Relaxed structures: Ba8Sb5Te

One point defect at a time was put into Ba8Sb5Te: Te-on-Sb antisite (site 1 of 2); Sb vacancy (site 2 of 2). The perfect cell has 28 atoms. Its lattice was held, and the atoms relaxed.

A neutral Te-on-Sb antisite (site 1 of 2) in Ba8Sb5Te (I-4), 28-atom cell, relaxed in r2SCAN:
{"group": "P-4", "cell": {"a": 10.523, "c": 10.517}, "sites": [["Ba", "4h", 0.0737, 0.1782, 0.6915], ["Ba", "4h", 0.0741, 0.3221, 0.057], ["Ba", "4h", 0.1804, 0.5701, 0.4414], ["Ba", "4h", 0.3243, 0.5715, 0.8034], ["Sb", "1d", 0.5, 0.5, 0.5], ["Sb", "4h", 0.1269, 0.2479, 0.3737], ["Sb", "4h", 0.2486, 0.6286, 0.1222], ["Te", "1a", 0, 0, 0], ["Te", "2g", 0, 0.5, 0.7489]]}

A neutral Te-on-Sb antisite (site 1 of 2) in Ba8Sb5Te (I-4), 28-atom cell, relaxed in PBEsol:
{"group": "P-4", "cell": {"a": 10.332, "c": 10.324}, "sites": [["Ba", "4h", 0.0744, 0.1776, 0.693], ["Ba", "4h", 0.0745, 0.3227, 0.0556], ["Ba", "4h", 0.1791, 0.571, 0.4428], ["Ba", "4h", 0.3249, 0.5724, 0.8025], ["Sb", "1d", 0.5, 0.5, 0.5], ["Sb", "4h", 0.1266, 0.2479, 0.3738], ["Sb", "4h", 0.2488, 0.628, 0.1224], ["Te", "1a", 0, 0, 0], ["Te", "2g", 0, 0.5, 0.7492]]}

A neutral Sb vacancy (site 2 of 2) in Ba8Sb5Te (I-4), 28-atom cell, relaxed in r2SCAN:
27
Lattice="0 0 -10.5172 -10.5231 0 0 0 10.5231 0" pbc="T T T"
Sb -0.048 0.069 -10.447
Ba -0.806 3.433 -9.994
Ba -9.743 7.188 -9.898
Sb -7.987 3.92 -9.17
Sb -2.598 6.532 -9.162
Ba -4.657 3.458 -8.52
Ba -5.988 7.149 -8.465
Te -5.144 0.041 -7.868
Ba -8.502 0.69 -7.385
Ba -1.769 9.631 -7.405
Sb -9.13 7.902 -6.558
Ba -8.441 4.583 -5.812
Ba -1.841 6.117 -5.802
Sb -5.128 5.193 -5.273
Ba -4.694 1.833 -4.566
Ba -5.967 8.545 -4.648
Sb -8.045 1.369 -4.014
Sb -2.586 9.257 -4.024
Ba -9.735 8.684 -3.218
Ba -0.852 1.779 -3.072
Te -0.04 5.217 -2.689
Ba -7.147 4.509 -2.007
Ba -3.438 6.018 -2.043
Sb -3.982 2.64 -1.292
Sb -6.595 7.891 -1.302
Ba -7.22 0.755 -0.677
Ba -3.383 9.777 -0.63

A neutral Sb vacancy (site 2 of 2) in Ba8Sb5Te (I-4), 28-atom cell, relaxed in PBEsol:
27
Lattice="0 0 -10.3243 -10.3318 0 0 0 10.3318 0" pbc="T T T"
Sb -0.039 0.066 -10.272
Ba -0.799 3.378 -9.813
Ba -9.563 7.044 -9.732
Sb -7.837 3.854 -9.001
Sb -2.56 6.425 -8.993
Ba -4.559 3.4 -8.351
Ba -5.896 7.013 -8.297
Te -5.057 0.038 -7.728
Ba -8.358 0.688 -7.263
Ba -1.736 9.46 -7.272
Sb -8.977 7.759 -6.437
Ba -8.309 4.488 -5.69
Ba -1.796 6 -5.688
Sb -5.044 5.102 -5.173
Ba -5.875 8.41 -4.576
Ba -4.591 1.787 -4.502
Sb -7.889 1.335 -3.94
Sb -2.545 9.074 -3.947
Ba -9.553 8.528 -3.139
Ba -0.841 1.747 -3.022
Te -0.03 5.123 -2.622
Ba -7.006 4.417 -1.985
Ba -3.374 5.925 -2.018
Sb -3.904 2.594 -1.271
Sb -6.473 7.747 -1.278
Ba -7.065 0.75 -0.649
Ba -3.33 9.589 -0.605
